Relaxed structures from a DFT study of imidazole adsorbed on bare RuO2(110)

They can include metastable forms and reference structures, such as a clean host or a free molecule. Learned potentials proposed many of the starting structures, and made any amorphous part.

A slab (C3H4N2O72Ru36, net moment 10.2 μB), relaxed in r2SCAN+rVV10 with the first 36 atoms held:
117
Lattice="11.253 0 0 -4.1649 10.4539 0 0 0 30" pbc="T T F"
O 0 0 5
O 8.683 1.742 5
O 6.114 3.484 5
O 3.544 5.227 5
O 0.975 6.969 5
O -1.594 8.711 5
O 2.367 0.725 6.229
Ru 4.341 0.871 6.229
Ru 9.967 0.871 6.229
O 6.316 1.017 6.229
O -0.202 2.467 6.229
Ru 1.772 2.613 6.229
Ru 7.398 2.613 6.229
O 3.747 2.759 6.229
O 8.481 4.21 6.229
Ru -0.797 4.356 6.229
Ru 4.829 4.356 6.229
O 1.177 4.501 6.229
O 5.911 5.952 6.229
Ru 2.26 6.098 6.229
Ru 7.886 6.098 6.229
O -1.392 6.244 6.229
O 3.342 7.694 6.229
Ru -0.31 7.84 6.229
Ru 5.316 7.84 6.229
O 7.29 7.986 6.229
O 0.773 9.436 6.229
Ru -2.879 9.582 6.229
Ru 2.747 9.582 6.229
O 4.721 9.728 6.229
O 0 0 7.457
O 8.683 1.742 7.457
O 6.114 3.484 7.457
O 3.544 5.227 7.457
O 0.975 6.969 7.457
O -1.594 8.711 7.457
O 4.342 0.871 8.1
O 1.773 2.613 8.099
O -0.801 4.357 8.104
O 7.886 6.098 8.103
O 5.32 7.838 8.104
O 2.746 9.583 8.099
Ru 5.628 0 9.325
Ru 3.056 1.742 9.325
Ru 0.487 3.485 9.318
Ru 9.157 5.235 9.338
Ru 6.615 6.96 9.337
Ru 4.033 8.711 9.318
Ru -0.001 0 9.415
O 1.974 0.146 9.381
O 6.71 1.595 9.382
Ru 8.685 1.742 9.416
O -0.594 1.888 9.375
O 4.138 3.338 9.379
Ru 6.113 3.483 9.417
O 8.086 3.631 9.382
O 1.57 5.08 9.376
Ru 3.544 5.227 9.416
O 5.52 5.372 9.381
O -1.001 6.824 9.381
Ru 0.975 6.968 9.415
O 2.949 7.115 9.377
O 7.686 8.565 9.382
Ru -1.593 8.712 9.416
O 0.382 8.857 9.379
O 5.114 10.308 9.375
O 5.322 7.841 10.55
O 4.342 0.871 10.564
O 1.772 2.613 10.565
O -0.802 4.354 10.551
O 7.886 6.097 10.598
O 2.748 9.583 10.565
O 11.246 0.005 11.345
O 8.691 1.735 11.345
O 6.109 3.481 11.342
O 3.539 5.228 11.343
O 0.98 6.967 11.343
O -1.59 8.714 11.342
Ru 4.342 0.871 12.415
Ru 1.775 2.613 12.415
Ru -0.791 4.354 12.399
Ru 5.31 7.841 12.398
Ru 2.744 9.584 12.415
Ru 7.885 6.096 12.523
O 2.381 0.743 12.613
O 6.303 1 12.616
O -0.187 2.485 12.625
Ru 7.402 2.614 12.646
O 3.736 2.74 12.622
O 8.505 4.215 12.588
O 1.165 4.483 12.616
O 5.905 5.98 12.588
O -1.385 6.216 12.585
O 3.354 7.713 12.615
O 7.267 7.98 12.594
O 0.784 9.455 12.62
Ru -2.882 9.584 12.641
O 4.706 9.71 12.625
Ru 9.968 0.871 12.674
Ru 4.828 4.365 12.657
Ru 2.26 6.097 12.669
Ru -0.306 7.83 12.656
O 8.687 1.747 13.789
O 6.121 3.495 13.766
O 3.539 5.228 13.787
O 0.981 6.969 13.787
O -1.596 8.707 13.766
O 7.086 10.445 13.79
N 7.915 6.105 14.622
H 7.414 8.147 15.046
H 8.491 4.082 15.073
C 7.686 7.162 15.386
C 8.283 5.069 15.453
C 8.274 5.516 16.738
N 7.891 6.835 16.674
H 7.804 7.471 17.447
H 8.487 5.022 17.669

A slab (C3H4N2O72Ru36, net moment 10.2 μB), relaxed in r2SCAN+rVV10 with the first 36 atoms held:
117
Lattice="11.253 0 0 -4.1649 10.4539 0 0 0 30" pbc="T T F"
O 0 0 5
O 8.683 1.742 5
O 6.114 3.484 5
O 3.544 5.227 5
O 0.975 6.969 5
O -1.594 8.711 5
O 2.367 0.725 6.229
Ru 4.341 0.871 6.229
Ru 9.967 0.871 6.229
O 6.316 1.017 6.229
O -0.202 2.467 6.229
Ru 1.772 2.613 6.229
Ru 7.398 2.613 6.229
O 3.747 2.759 6.229
O 8.481 4.21 6.229
Ru -0.797 4.356 6.229
Ru 4.829 4.356 6.229
O 1.177 4.501 6.229
O 5.911 5.952 6.229
Ru 2.26 6.098 6.229
Ru 7.886 6.098 6.229
O -1.392 6.244 6.229
O 3.342 7.694 6.229
Ru -0.31 7.84 6.229
Ru 5.316 7.84 6.229
O 7.29 7.986 6.229
O 0.773 9.436 6.229
Ru -2.879 9.582 6.229
Ru 2.747 9.582 6.229
O 4.721 9.728 6.229
O 0 0 7.457
O 8.683 1.742 7.457
O 6.114 3.484 7.457
O 3.544 5.227 7.457
O 0.975 6.969 7.457
O -1.594 8.711 7.457
O 4.345 0.869 8.104
O 1.772 2.614 8.099
O -0.797 4.356 8.1
O 7.887 6.098 8.099
O 5.314 7.843 8.104
O 2.747 9.583 8.103
Ru 3.058 1.742 9.319
Ru 0.488 3.484 9.325
Ru -2.082 5.228 9.325
Ru 6.601 6.97 9.318
Ru 4.019 8.722 9.338
Ru 1.475 10.444 9.338
Ru 0.002 -0.001 9.415
O 1.975 0.146 9.375
O 6.711 1.596 9.381
Ru 8.684 1.744 9.416
O -0.594 1.888 9.381
O 4.14 3.339 9.377
Ru 6.114 3.485 9.415
O 8.088 3.632 9.379
O 1.571 5.08 9.38
Ru 3.545 5.227 9.416
O 5.52 5.373 9.376
O -1 6.824 9.382
Ru 0.975 6.968 9.417
O 2.948 7.116 9.381
O 7.685 8.566 9.375
Ru -1.595 8.712 9.416
O 0.381 8.855 9.382
O 5.113 10.311 9.383
O 5.316 7.846 10.549
O 4.343 0.866 10.552
O 1.774 2.613 10.565
O -0.797 4.356 10.564
O 7.886 6.099 10.564
O 2.746 9.582 10.599
O 8.685 1.749 11.341
O 6.112 3.489 11.343
O 3.549 5.223 11.343
O 0.975 6.965 11.343
O -1.601 8.717 11.346
O -4.154 10.449 11.345
Ru 4.341 0.876 12.4
Ru 1.773 2.616 12.415
Ru -0.795 4.357 12.415
Ru 7.89 6.096 12.415
Ru 5.322 7.835 12.397
Ru 2.748 9.582 12.524
O 2.381 0.746 12.626
Ru 9.972 0.871 12.639
O 6.29 1.013 12.587
O -0.188 2.487 12.613
O 3.736 2.742 12.616
O 8.496 4.228 12.621
O 1.165 4.485 12.621
O 5.926 5.97 12.615
O -1.401 6.226 12.615
O 3.373 7.699 12.587
Ru -0.309 7.845 12.647
O 7.281 7.966 12.624
O 0.771 9.461 12.594
O 4.727 9.705 12.589
Ru 7.39 2.614 12.657
Ru 4.83 4.356 12.669
Ru 2.271 6.101 12.657
Ru -2.878 9.583 12.674
O 8.682 1.74 13.765
O 6.114 3.491 13.787
O 3.549 5.223 13.787
O 0.984 6.979 13.767
O -1.591 8.716 13.79
O 7.083 10.449 13.789
N 2.763 9.606 14.624
H 4.851 9.888 15.026
H 0.677 9.387 15.096
C 3.839 9.771 15.376
C 1.674 9.551 15.466
C 2.109 9.688 16.749
N 3.476 9.821 16.67
H 4.108 9.962 17.438
H 1.584 9.689 17.687

A slab (C3H4N2O72Ru36, net moment 10.2 μB), relaxed in r2SCAN+rVV10 with the first 36 atoms held:
117
Lattice="11.253 0 0 -4.1649 10.4539 0 0 0 30" pbc="T T F"
O 0 0 5
O 8.683 1.742 5
O 6.114 3.484 5
O 3.544 5.227 5
O 0.975 6.969 5
O -1.594 8.711 5
O 2.367 0.725 6.229
Ru 4.341 0.871 6.229
Ru 9.967 0.871 6.229
O 6.316 1.017 6.229
O -0.202 2.467 6.229
Ru 1.772 2.613 6.229
Ru 7.398 2.613 6.229
O 3.747 2.759 6.229
O 8.481 4.21 6.229
Ru -0.797 4.356 6.229
Ru 4.829 4.356 6.229
O 1.177 4.501 6.229
O 5.911 5.952 6.229
Ru 2.26 6.098 6.229
Ru 7.886 6.098 6.229
O -1.392 6.244 6.229
O 3.342 7.694 6.229
Ru -0.31 7.84 6.229
Ru 5.316 7.84 6.229
O 7.29 7.986 6.229
O 0.773 9.436 6.229
Ru -2.879 9.582 6.229
Ru 2.747 9.582 6.229
O 4.721 9.728 6.229
O 0 0 7.457
O 8.683 1.742 7.457
O 6.114 3.484 7.457
O 3.544 5.227 7.457
O 0.975 6.969 7.457
O -1.594 8.711 7.457
O 4.341 0.871 8.099
O 1.773 2.613 8.1
O -0.796 4.355 8.099
O 7.883 6.1 8.104
O 5.317 7.84 8.103
O 2.751 9.581 8.104
Ru 5.628 0 9.318
Ru 3.058 1.742 9.325
Ru 0.487 3.485 9.325
Ru -2.083 5.227 9.318
Ru 6.588 6.978 9.338
Ru 4.046 8.703 9.338
Ru 0.002 0.001 9.416
O 1.977 0.146 9.379
O 6.709 1.597 9.375
Ru 8.683 1.743 9.415
O -0.595 1.889 9.381
O 4.141 3.338 9.382
Ru 6.115 3.484 9.416
O 8.089 3.63 9.375
O 1.569 5.081 9.38
Ru 3.543 5.226 9.417
O 5.517 5.373 9.382
O -0.999 6.823 9.376
Ru 0.975 6.97 9.415
O 2.951 7.114 9.381
O 7.683 8.566 9.381
Ru -1.594 8.711 9.415
O 0.38 8.858 9.376
O 5.117 10.308 9.382
O 2.753 9.584 10.55
O 4.343 0.871 10.565
O 1.773 2.614 10.564
O -0.798 4.356 10.564
O 7.882 6.097 10.551
O 5.316 7.84 10.598
O 0.006 0.003 11.342
O 8.676 1.749 11.345
O 6.122 3.479 11.345
O 3.541 5.224 11.342
O 0.97 6.971 11.343
O -1.589 8.711 11.343
Ru 4.34 0.873 12.415
Ru 1.773 2.614 12.415
Ru -0.794 4.356 12.415
Ru 7.892 6.097 12.399
Ru 2.74 9.584 12.398
Ru 5.316 7.839 12.524
O 2.379 0.745 12.621
Ru 9.967 0.873 12.64
O 6.302 0.999 12.625
O -0.188 2.486 12.613
O 3.734 2.743 12.616
O 8.497 4.229 12.626
Ru 4.833 4.357 12.646
O 1.167 4.484 12.621
O 5.936 5.958 12.59
O -1.404 6.226 12.616
O 3.336 7.723 12.588
O 7.298 7.959 12.585
O 0.785 9.456 12.616
O 4.698 9.723 12.593
Ru 7.399 2.614 12.674
Ru 2.259 6.108 12.657
Ru -0.309 7.841 12.669
Ru -2.876 9.573 12.656
O 8.682 1.735 13.79
O 6.117 3.49 13.79
O 3.551 5.238 13.766
O 0.97 6.971 13.787
O -1.588 8.712 13.787
O 7.087 10.45 13.765
N 5.343 7.85 14.623
H 4.841 9.893 15.043
H 5.913 5.827 15.078
C 5.109 8.906 15.385
C 5.702 6.813 15.455
C 5.683 7.259 16.742
N 5.303 8.579 16.674
H 5.209 9.214 17.448
H 5.888 6.764 17.674

A slab (C3H4N2O72Ru36, net moment 9 μB), relaxed in r2SCAN+rVV10 with the first 36 atoms held:
117
Lattice="11.253 0 0 -4.1649 10.4539 0 0 0 30" pbc="T T F"
O 0 0 5
O 8.683 1.742 5
O 6.114 3.484 5
O 3.544 5.227 5
O 0.975 6.969 5
O -1.594 8.711 5
O 2.367 0.725 6.229
Ru 4.341 0.871 6.229
Ru 9.967 0.871 6.229
O 6.316 1.017 6.229
O -0.202 2.467 6.229
Ru 1.772 2.613 6.229
Ru 7.398 2.613 6.229
O 3.747 2.759 6.229
O 8.481 4.21 6.229
Ru -0.797 4.356 6.229
Ru 4.829 4.356 6.229
O 1.177 4.501 6.229
O 5.911 5.952 6.229
Ru 2.26 6.098 6.229
Ru 7.886 6.098 6.229
O -1.392 6.244 6.229
O 3.342 7.694 6.229
Ru -0.31 7.84 6.229
Ru 5.316 7.84 6.229
O 7.29 7.986 6.229
O 0.773 9.436 6.229
Ru -2.879 9.582 6.229
Ru 2.747 9.582 6.229
O 4.721 9.728 6.229
O 0 0 7.457
O 8.683 1.742 7.457
O 6.114 3.484 7.457
O 3.544 5.227 7.457
O 0.975 6.969 7.457
O -1.594 8.711 7.457
O 4.336 0.859 8.109
O 1.762 2.605 8.103
O -0.804 4.346 8.101
O 7.88 6.088 8.101
O 5.312 7.827 8.104
O 2.739 9.57 8.11
Ru 3.052 1.734 9.331
Ru 0.48 3.478 9.328
Ru 9.166 5.219 9.329
Ru 6.597 6.96 9.328
Ru 4.025 8.704 9.335
Ru 1.461 10.446 9.345
O 1.968 0.138 9.394
O 6.705 1.588 9.362
Ru 8.678 1.732 9.41
O -0.6 1.878 9.398
O 4.133 3.331 9.369
Ru 6.107 3.474 9.41
O 8.083 3.622 9.385
O 1.565 5.07 9.365
Ru 3.535 5.216 9.416
O 5.512 5.363 9.398
O -1.007 6.813 9.37
Ru 0.97 6.957 9.403
O 2.944 7.105 9.396
O 7.675 8.557 9.364
Ru -1.605 8.703 9.403
O 0.375 8.85 9.394
O 5.109 10.299 9.37
Ru 7.082 10.441 9.415
O 4.336 0.901 10.57
O 1.771 2.618 10.569
O -0.802 4.354 10.576
O 7.886 6.093 10.575
O 5.323 7.838 10.571
O 2.774 9.584 10.579
O 8.654 1.714 11.338
O 6.096 3.442 11.338
O 0.955 6.892 11.32
O -1.662 8.668 11.32
O 3.524 5.161 11.375
O 7.038 10.412 11.374
O 0.74 9.385 12.335
Ru 4.3 0.802 12.442
Ru 1.736 2.596 12.425
Ru -0.82 4.327 12.427
Ru 7.867 6.063 12.426
Ru 5.314 7.8 12.426
O 2.317 0.718 12.536
O 6.275 0.945 12.549
O 3.358 7.643 12.528
Ru -0.334 7.805 12.475
Ru 2.719 9.515 12.468
O -0.229 2.467 12.631
Ru 7.365 2.562 12.649
O 8.47 4.193 12.621
O 5.92 5.923 12.625
Ru 2.301 6.057 12.614
Ru -2.939 9.603 12.613
Ru 9.908 0.844 12.696
O 3.701 2.681 12.683
Ru 4.826 4.288 12.696
O 1.147 4.487 12.676
O -1.417 6.21 12.661
O 7.289 7.95 12.674
O 4.677 9.659 12.666
O 11.191 0.029 13.79
O 8.611 1.703 13.82
O 6.101 3.395 13.824
O 3.591 5.173 13.788
O 0.933 7.221 13.924
O -1.346 8.762 13.946
N 2.026 9.277 14.652
N 4.283 0.046 14.805
H 6.237 0.9 14.935
C 0.958 8.249 14.855
C -0.422 9.095 14.915
C 1.499 10.436 14.862
H 3.806 0.773 15.328
H 1.156 7.819 15.844
H -0.878 9.005 15.906

A slab (C3H4N2O72Ru36, net moment 5.8 μB), relaxed in rev-vdW-DF2 with the first 36 atoms held:
117
Lattice="11.316 0 0 -4.1882 10.5124 0 0 0 30.168" pbc="T T F"
O 0 0 5.028
O 8.732 1.752 5.028
O 6.148 3.503 5.028
O 3.564 5.256 5.028
O 0.981 7.008 5.028
O -1.603 8.76 5.028
O 2.38 0.729 6.264
Ru 4.365 0.876 6.264
Ru 10.023 0.876 6.264
O 6.351 1.023 6.264
O -0.203 2.481 6.264
Ru 1.782 2.628 6.264
Ru 7.439 2.628 6.264
O 3.768 2.775 6.264
O 8.528 4.234 6.264
Ru -0.802 4.38 6.264
Ru 4.856 4.38 6.264
O 1.184 4.526 6.264
O 5.944 5.985 6.264
Ru 2.273 6.132 6.264
Ru 7.93 6.132 6.264
O -1.4 6.279 6.264
O 3.361 7.737 6.264
Ru -0.312 7.884 6.264
Ru 5.346 7.884 6.264
O 7.331 8.031 6.264
O 0.777 9.489 6.264
Ru -2.895 9.636 6.264
Ru 2.762 9.636 6.264
O 4.747 9.783 6.264
O 0 0 7.499
O 8.732 1.752 7.499
O 6.148 3.503 7.499
O 3.564 5.256 7.499
O 0.981 7.008 7.499
O -1.603 8.76 7.499
O 4.369 0.873 8.161
O 1.781 2.628 8.156
O -0.802 4.38 8.157
O 7.931 6.131 8.156
O 5.343 7.887 8.16
O 2.762 9.636 8.159
O 1.981 0.139 9.426
O 6.752 1.611 9.431
Ru 3.074 1.752 9.367
O -0.604 1.89 9.432
O 4.167 3.364 9.428
Ru 0.49 3.503 9.372
O 8.127 3.644 9.43
O 1.584 5.116 9.43
Ru -2.094 5.256 9.372
O 5.545 5.395 9.427
O -1 6.869 9.432
Ru 6.638 7.008 9.366
O 2.959 7.148 9.431
O 7.731 8.62 9.426
Ru 4.042 8.77 9.382
O 0.377 8.897 9.432
O 5.146 10.375 9.432
Ru 1.482 10.502 9.382
Ru 0.001 -0.001 9.456
Ru 8.731 1.753 9.457
Ru 6.147 3.504 9.457
Ru 3.564 5.256 9.457
Ru 0.98 7.007 9.457
Ru -1.605 8.76 9.457
O 4.367 0.871 10.587
O 1.782 2.627 10.599
O -0.802 4.38 10.598
O 7.93 6.132 10.599
O 5.344 7.889 10.586
O 2.761 9.635 10.63
O 8.729 1.755 11.39
O 6.145 3.506 11.391
O 3.566 5.255 11.391
O 0.982 7.005 11.39
O -1.609 8.762 11.392
O -4.182 10.508 11.392
Ru 4.364 0.879 12.46
Ru 1.782 2.629 12.476
Ru -0.802 4.38 12.474
Ru 7.93 6.13 12.476
Ru 5.347 7.879 12.458
O 2.396 0.753 12.633
O 6.323 1.01 12.612
O -0.188 2.504 12.622
O 3.753 2.751 12.626
O 8.545 4.254 12.627
O 1.167 4.505 12.629
O 5.959 6.008 12.626
O -1.416 6.255 12.625
O 3.389 7.75 12.616
O 7.314 8.006 12.633
O 0.779 9.517 12.618
Ru 2.761 9.635 12.581
O 4.745 9.755 12.619
Ru 10.028 0.874 12.68
Ru 7.433 2.626 12.693
Ru 4.855 4.38 12.705
Ru 2.28 6.134 12.696
Ru -0.315 7.888 12.684
Ru -2.898 9.637 12.71
O 8.732 1.75 13.786
O 6.152 3.513 13.805
O 3.561 5.248 13.807
O 0.983 7.013 13.784
O -1.603 8.76 13.811
O 7.12 10.507 13.82
N 2.764 9.662 14.68
H 0.665 9.411 15.137
H 4.859 9.973 15.104
C 3.838 9.839 15.447
C 1.666 9.587 15.517
N 3.459 9.876 16.744
C 2.09 9.722 16.811
H 4.088 10.021 17.526
H 1.551 9.709 17.749

A slab (C3H4N2O72Ru36, net moment 8 μB), relaxed in vdW-DF2 with the first 36 atoms held:
117
Lattice="11.6063 0 0 -4.2956 10.7821 0 0 0 30.942" pbc="T T F"
O 0 0 5.157
O 8.956 1.797 5.157
O 6.306 3.593 5.157
O 3.655 5.391 5.157
O 1.006 7.188 5.157
O -1.644 8.985 5.157
O 2.441 0.748 6.425
Ru 4.477 0.898 6.425
Ru 10.28 0.898 6.425
O 6.514 1.049 6.425
O -0.208 2.545 6.425
Ru 1.828 2.695 6.425
Ru 7.63 2.695 6.425
O 3.865 2.846 6.425
O 8.747 4.342 6.425
Ru -0.822 4.493 6.425
Ru 4.981 4.493 6.425
O 1.214 4.642 6.425
O 6.097 6.139 6.425
Ru 2.331 6.29 6.425
Ru 8.134 6.29 6.425
O -1.436 6.44 6.425
O 3.447 7.936 6.425
Ru -0.32 8.086 6.425
Ru 5.483 8.086 6.425
O 7.519 8.237 6.425
O 0.797 9.732 6.425
Ru -2.969 9.883 6.425
Ru 2.833 9.883 6.425
O 4.869 10.034 6.425
O 0 0 7.691
O 8.956 1.797 7.691
O 6.306 3.593 7.691
O 3.655 5.391 7.691
O 1.006 7.188 7.691
O -1.644 8.985 7.691
O 4.482 0.896 8.371
O 1.828 2.696 8.366
O -0.822 4.493 8.367
O 8.135 6.289 8.366
O 5.48 8.089 8.371
O 2.833 9.884 8.372
Ru 3.154 1.797 9.612
Ru 0.503 3.594 9.619
Ru -2.147 5.392 9.618
Ru 6.808 7.189 9.612
Ru 4.145 8.996 9.631
Ru 1.522 10.772 9.632
Ru 0.002 0 9.699
O 2.035 0.147 9.668
O 6.925 1.65 9.675
Ru 8.956 1.798 9.7
O -0.616 1.942 9.674
O 4.273 3.448 9.67
Ru 6.306 3.594 9.7
O 8.339 3.741 9.673
O 1.624 5.245 9.673
Ru 3.656 5.391 9.7
O 5.69 5.538 9.67
O -1.028 7.043 9.675
Ru 1.006 7.187 9.701
O 3.037 7.336 9.675
O 7.928 8.839 9.669
Ru -1.645 8.986 9.7
O 0.39 9.129 9.676
O 5.277 10.639 9.676
O 4.48 0.894 10.873
O 1.829 2.695 10.885
O -0.822 4.493 10.883
O 8.134 6.291 10.884
O 5.482 8.091 10.871
O 2.833 9.883 10.919
O 8.956 1.8 11.678
O 6.304 3.598 11.681
O 3.659 5.389 11.681
O 1.007 7.187 11.679
O -1.65 8.989 11.682
O -4.287 10.78 11.681
Ru 4.478 0.902 12.785
Ru 1.829 2.698 12.804
Ru -0.821 4.494 12.801
Ru 8.136 6.288 12.804
Ru 5.486 8.083 12.783
Ru 2.834 9.883 12.917
O 2.461 0.775 12.982
Ru 10.288 0.899 13.012
O 6.484 1.04 12.955
O -0.19 2.57 12.966
Ru 7.624 2.696 13.026
O 3.85 2.821 12.973
O 8.765 4.366 12.972
Ru 4.981 4.493 13.045
O 1.199 4.621 12.973
O 6.114 6.165 12.973
Ru 2.34 6.292 13.029
O -1.451 6.417 12.967
O 3.48 7.947 12.958
Ru -0.322 8.09 13.016
O 7.502 8.211 12.981
O 0.797 9.763 12.963
O 4.873 10.005 12.961
Ru -2.969 9.884 13.051
O 8.958 1.795 14.139
O 1.011 7.195 14.138
O 6.307 3.605 14.168
O 3.658 5.383 14.17
O -1.647 8.988 14.173
O 7.31 10.779 14.177
N 2.845 9.908 15.086
H 4.93 10.237 15.515
H 0.752 9.632 15.562
C 1.743 9.812 15.935
C 3.92 10.095 15.854
C 2.169 9.945 17.23
N 3.547 10.119 17.161
H 4.173 10.267 17.938
H 1.638 9.921 18.163
